Relaxed structures: LaAuBi

In LaAuBi, one Au atom in 12 was replaced by Pd, Ag or In. All runs used one cell of 36 atoms, in which the atoms and the lattice relaxed.

LaAuBi (P63/mmc), relaxed in r2SCAN+rVV10:
{"group": "P6_3/mmc", "cell": {"a": 4.765, "c": 17.131}, "sites": [["Au", "4f", "1/3", "2/3", 0.1661], ["Bi", "4f", "1/3", "2/3", 0.6092], ["La", "2a", 0, 0, 0], ["La", "2b", 0, 0, 0.25]]}

LaAuBi (P63/mmc), relaxed in HISS:
{"group": "P6_3/mmc", "cell": {"a": 4.771, "c": 17.247}, "sites": [["Au", "4f", "1/3", "2/3", 0.166], ["Bi", "4f", "1/3", "2/3", 0.6098], ["La", "2a", 0, 0, 0], ["La", "2b", 0, 0, 0.25]]}

Pd substituting for Au in LaAuBi (P63/mmc), 1 in 12, relaxed in r2SCAN:
{"group": "P31m", "cell": {"a": 8.263, "c": 17.377}, "sites": [["Au", "1a", 0, 0, 0.3266], ["Au", "2b", "1/3", "2/3", 0.1654], ["Au", "2b", "1/3", "2/3", 0.3313], ["Au", "3c", 0, 0.3335, 0.6679], ["Au", "3c", 0, 0.3337, 0.8339], ["Bi", "1a", 0, 0, 0.6096], ["Bi", "1a", 0, 0, 0.8917], ["Bi", "2b", "1/3", "2/3", 0.6095], ["Bi", "2b", "1/3", "2/3", 0.8924], ["Bi", "3c", 0, 0.3289, 0.1113], ["Bi", "3c", 0, 0.3335, 0.3909], ["La", "3c", 0, 0.6665, 0.4997], ["La", "3c", 0, 0.6668, 0.003], ["La", "3c", 0, 0.667, 0.7509], ["La", "3c", 0, 0.6713, 0.2485], ["Pd", "1a", 0, 0, 0.1568]]}

Pd substituting for Au in LaAuBi (P63/mmc), 1 in 12, relaxed in PBEsol:
{"group": "P31m", "cell": {"a": 8.202, "c": 16.837}, "sites": [["Au", "1a", 0, 0, 0.668], ["Au", "2b", "1/3", "2/3", 0.6662], ["Au", "2b", "1/3", "2/3", 0.8371], ["Au", "3c", 0, 0.6659, 0.335], ["Au", "3c", 0, 0.6663, 0.164], ["Bi", "1a", 0, 0, 0.1082], ["Bi", "1a", 0, 0, 0.3901], ["Bi", "2b", "1/3", "2/3", 0.108], ["Bi", "2b", "1/3", "2/3", 0.3908], ["Bi", "3c", 0, 0.6665, 0.6098], ["Bi", "3c", 0, 0.672, 0.8884], ["La", "3c", 0, 0.3297, 0.7515], ["La", "3c", 0, 0.3327, 0.2493], ["La", "3c", 0, 0.333, 0.5002], ["La", "3c", 0, 0.334, 0.9975], ["Pd", "1a", 0, 0, 0.843]]}

Pd substituting for Au in LaAuBi (P63/mmc), 1 in 12, relaxed in r2SCAN+rVV10:
{"group": "P31m", "cell": {"a": 8.228, "c": 17.172}, "sites": [["Au", "1a", 0, 0, 0.3284], ["Au", "2b", "1/3", "2/3", 0.1643], ["Au", "2b", "1/3", "2/3", 0.3322], ["Au", "3c", 0, 0.3334, 0.6668], ["Au", "3c", 0, 0.3334, 0.8347], ["Bi", "1a", 0, 0, 0.6096], ["Bi", "1a", 0, 0, 0.8919], ["Bi", "2b", "1/3", "2/3", 0.6096], ["Bi", "2b", "1/3", "2/3", 0.8922], ["Bi", "3c", 0, 0.3288, 0.1114], ["Bi", "3c", 0, 0.3335, 0.3908], ["La", "3c", 0, 0.6664, 0.0028], ["La", "3c", 0, 0.6666, 0.4998], ["La", "3c", 0, 0.6668, 0.7509], ["La", "3c", 0, 0.6709, 0.2486], ["Pd", "1a", 0, 0, 0.1565]]}

Pd substituting for Au in LaAuBi (P63/mmc), 1 in 12, relaxed in HSE06:
{"group": "P31m", "cell": {"a": 8.252, "c": 17.221}, "sites": [["Au", "1a", 0, 0, 0.3309], ["Au", "2b", "1/3", "2/3", 0.1637], ["Au", "2b", "1/3", "2/3", 0.333], ["Au", "3c", 0, 0.3334, 0.6664], ["Au", "3c", 0, 0.3336, 0.8355], ["Bi", "1a", 0, 0, 0.6099], ["Bi", "1a", 0, 0, 0.8909], ["Bi", "2b", "1/3", "2/3", 0.6099], ["Bi", "2b", "1/3", "2/3", 0.8915], ["Bi", "3c", 0, 0.3293, 0.1116], ["Bi", "3c", 0, 0.3338, 0.3901], ["La", "3c", 0, 0.6668, 0.4997], ["La", "3c", 0, 0.6668, 0.0027], ["La", "3c", 0, 0.6669, 0.751], ["La", "3c", 0, 0.6718, 0.2481], ["Pd", "1a", 0, 0, 0.1571]]}

Ag substituting for Au in LaAuBi (P63/mmc), 1 in 12, relaxed in r2SCAN:
{"group": "P31m", "cell": {"a": 8.295, "c": 17.326}, "sites": [["Ag", "1a", 0, 0, 0.1557], ["Au", "1a", 0, 0, 0.322], ["Au", "2b", "1/3", "2/3", 0.1694], ["Au", "2b", "1/3", "2/3", 0.3355], ["Au", "3c", 0, 0.3328, 0.6673], ["Au", "3c", 0, 0.333, 0.8333], ["Bi", "1a", 0, 0, 0.609], ["Bi", "1a", 0, 0, 0.8913], ["Bi", "2b", "1/3", "2/3", 0.61], ["Bi", "2b", "1/3", "2/3", 0.8909], ["Bi", "3c", 0, 0.3308, 0.3913], ["Bi", "3c", 0, 0.3346, 0.1095], ["La", "3c", 0, 0.6647, 0.2513], ["La", "3c", 0, 0.6648, 0.5006], ["La", "3c", 0, 0.6656, 0.9999], ["La", "3c", 0, 0.6666, 0.7503]]}

Ag substituting for Au in LaAuBi (P63/mmc), 1 in 12, relaxed in PBEsol:
{"group": "P31m", "cell": {"a": 8.227, "c": 16.811}, "sites": [["Ag", "1a", 0, 0, 0.1562], ["Au", "1a", 0, 0, 0.3268], ["Au", "2b", "1/3", "2/3", 0.1665], ["Au", "2b", "1/3", "2/3", 0.3376], ["Au", "3c", 0, 0.333, 0.8361], ["Au", "3c", 0, 0.3331, 0.6652], ["Bi", "1a", 0, 0, 0.609], ["Bi", "1a", 0, 0, 0.891], ["Bi", "2b", "1/3", "2/3", 0.6099], ["Bi", "2b", "1/3", "2/3", 0.8903], ["Bi", "3c", 0, 0.3308, 0.3905], ["Bi", "3c", 0, 0.3337, 0.1099], ["La", "3c", 0, 0.6648, 0.251], ["La", "3c", 0, 0.665, 0.5002], ["La", "3c", 0, 0.6652, 0.9998], ["La", "3c", 0, 0.6667, 0.7502]]}

Ag substituting for Au in LaAuBi (P63/mmc), 1 in 12, relaxed in r2SCAN+rVV10:
{"group": "P31m", "cell": {"a": 8.258, "c": 17.134}, "sites": [["Ag", "1a", 0, 0, 0.8442], ["Au", "1a", 0, 0, 0.6764], ["Au", "2b", "1/3", "2/3", 0.6639], ["Au", "2b", "1/3", "2/3", 0.8317], ["Au", "3c", 0, 0.667, 0.1658], ["Au", "3c", 0, 0.6671, 0.3336], ["Bi", "1a", 0, 0, 0.1087], ["Bi", "1a", 0, 0, 0.3909], ["Bi", "2b", "1/3", "2/3", 0.1092], ["Bi", "2b", "1/3", "2/3", 0.39], ["Bi", "3c", 0, 0.6657, 0.8904], ["Bi", "3c", 0, 0.6692, 0.6088], ["La", "3c", 0, 0.3334, 0.2497], ["La", "3c", 0, 0.3346, 0.0001], ["La", "3c", 0, 0.3351, 0.4994], ["La", "3c", 0, 0.3352, 0.7488]]}

Ag substituting for Au in LaAuBi (P63/mmc), 1 in 12, relaxed in HISS:
{"group": "P31m", "cell": {"a": 8.27, "c": 17.251}, "sites": [["Ag", "1a", 0, 0, 0.1567], ["Au", "1a", 0, 0, 0.3259], ["Au", "2b", "1/3", "2/3", 0.1677], ["Au", "2b", "1/3", "2/3", 0.3355], ["Au", "3c", 0, 0.3329, 0.6665], ["Au", "3c", 0, 0.333, 0.8343], ["Bi", "1a", 0, 0, 0.6097], ["Bi", "1a", 0, 0, 0.8905], ["Bi", "2b", "1/3", "2/3", 0.6105], ["Bi", "2b", "1/3", "2/3", 0.8901], ["Bi", "3c", 0, 0.3315, 0.3907], ["Bi", "3c", 0, 0.335, 0.11], ["La", "3c", 0, 0.6652, 0.2512], ["La", "3c", 0, 0.6653, 0.5006], ["La", "3c", 0, 0.6655, 0.9997], ["La", "3c", 0, 0.6666, 0.7502]]}

Ag substituting for Au in LaAuBi (P63/mmc), 1 in 12, relaxed in HSE06:
{"group": "P31m", "cell": {"a": 8.281, "c": 17.209}, "sites": [["Ag", "1a", 0, 0, 0.1563], ["Au", "1a", 0, 0, 0.3253], ["Au", "2b", "1/3", "2/3", 0.1681], ["Au", "2b", "1/3", "2/3", 0.3361], ["Au", "3c", 0, 0.3328, 0.6663], ["Au", "3c", 0, 0.3332, 0.8342], ["Bi", "1a", 0, 0, 0.6091], ["Bi", "1a", 0, 0, 0.8908], ["Bi", "2b", "1/3", "2/3", 0.6102], ["Bi", "2b", "1/3", "2/3", 0.8906], ["Bi", "3c", 0, 0.3311, 0.391], ["Bi", "3c", 0, 0.335, 0.1096], ["La", "3c", 0, 0.665, 0.2512], ["La", "3c", 0, 0.665, 0.5006], ["La", "3c", 0, 0.6657, 0.9997], ["La", "3c", 0, 0.6666, 0.7502]]}

In substituting for Au in LaAuBi (P63/mmc), 1 in 12, relaxed in r2SCAN:
{"group": "P31m", "cell": {"a": 8.364, "c": 17.182}, "sites": [["Au", "1a", 0, 0, 0.3199], ["Au", "2b", "1/3", "2/3", 0.173], ["Au", "2b", "1/3", "2/3", 0.341], ["Au", "3c", 0, 0.3342, 0.6668], ["Au", "3c", 0, 0.3361, 0.834], ["Bi", "1a", 0, 0, 0.6088], ["Bi", "1a", 0, 0, 0.8864], ["Bi", "2b", "1/3", "2/3", 0.6099], ["Bi", "2b", "1/3", "2/3", 0.8908], ["Bi", "3c", 0, 0.3271, 0.3901], ["Bi", "3c", 0, 0.3475, 0.1095], ["In", "1a", 0, 0, 0.1503], ["La", "3c", 0, 0.6574, 0.2534], ["La", "3c", 0, 0.6635, 0.5014], ["La", "3c", 0, 0.6682, 0.7498], ["La", "3c", 0, 0.6724, 0.9968]]}

In substituting for Au in LaAuBi (P63/mmc), 1 in 12, relaxed in PBEsol:
{"group": "P31m", "cell": {"a": 8.3, "c": 16.628}, "sites": [["Au", "1a", 0, 0, 0.6729], ["Au", "2b", "1/3", "2/3", 0.6578], ["Au", "2b", "1/3", "2/3", 0.831], ["Au", "3c", 0, 0.663, 0.1636], ["Au", "3c", 0, 0.6639, 0.3358], ["Bi", "1a", 0, 0, 0.1141], ["Bi", "1a", 0, 0, 0.3892], ["Bi", "2b", "1/3", "2/3", 0.1092], ["Bi", "2b", "1/3", "2/3", 0.3907], ["Bi", "3c", 0, 0.6548, 0.8903], ["Bi", "3c", 0, 0.6711, 0.6104], ["In", "1a", 0, 0, 0.8471], ["La", "3c", 0, 0.3289, 0.0033], ["La", "3c", 0, 0.3306, 0.2502], ["La", "3c", 0, 0.3346, 0.499], ["La", "3c", 0, 0.3419, 0.7472]]}

In substituting for Au in LaAuBi (P63/mmc), 1 in 12, relaxed in r2SCAN+rVV10:
{"group": "P31m", "cell": {"a": 8.329, "c": 16.966}, "sites": [["Au", "1a", 0, 0, 0.3223], ["Au", "2b", "1/3", "2/3", 0.1716], ["Au", "2b", "1/3", "2/3", 0.3419], ["Au", "3c", 0, 0.3347, 0.6656], ["Au", "3c", 0, 0.3362, 0.8349], ["Bi", "1a", 0, 0, 0.6094], ["Bi", "1a", 0, 0, 0.8863], ["Bi", "2b", "1/3", "2/3", 0.61], ["Bi", "2b", "1/3", "2/3", 0.8907], ["Bi", "3c", 0, 0.3275, 0.3899], ["Bi", "3c", 0, 0.3461, 0.1096], ["In", "1a", 0, 0, 0.1512], ["La", "3c", 0, 0.6576, 0.2531], ["La", "3c", 0, 0.6639, 0.5012], ["La", "3c", 0, 0.6684, 0.7498], ["La", "3c", 0, 0.6716, 0.9968]]}
